Relaxed surfaces of MnInAs (P4/nmm)

Miller indices refer to the conventional cell with roughly a = 4.1 Å, c = 8.2 Å. A slab's termination, or an adsorbate's site, needn't be the most stable one. Unless it was free, the lattice is the bulk crystal's, which may come from another functional.

A (001) slab (4 As, 4 In and 4 Mn atoms), relaxed in r2SCAN:
12
Lattice="4.0522 0 0 0 4.0522 0 0 0 28.9399" pbc="T T F"
In 3.039 3.039 7.174
As 1.013 1.013 8.592
Mn 3.039 1.013 10.127
Mn 1.013 3.039 10.127
As 3.039 3.039 11.659
In 1.013 1.013 13.093
In 3.039 3.039 15.847
As 1.013 1.013 17.281
Mn 3.039 1.013 18.813
Mn 1.013 3.039 18.813
As 3.039 3.039 20.347
In 1.013 1.013 21.766
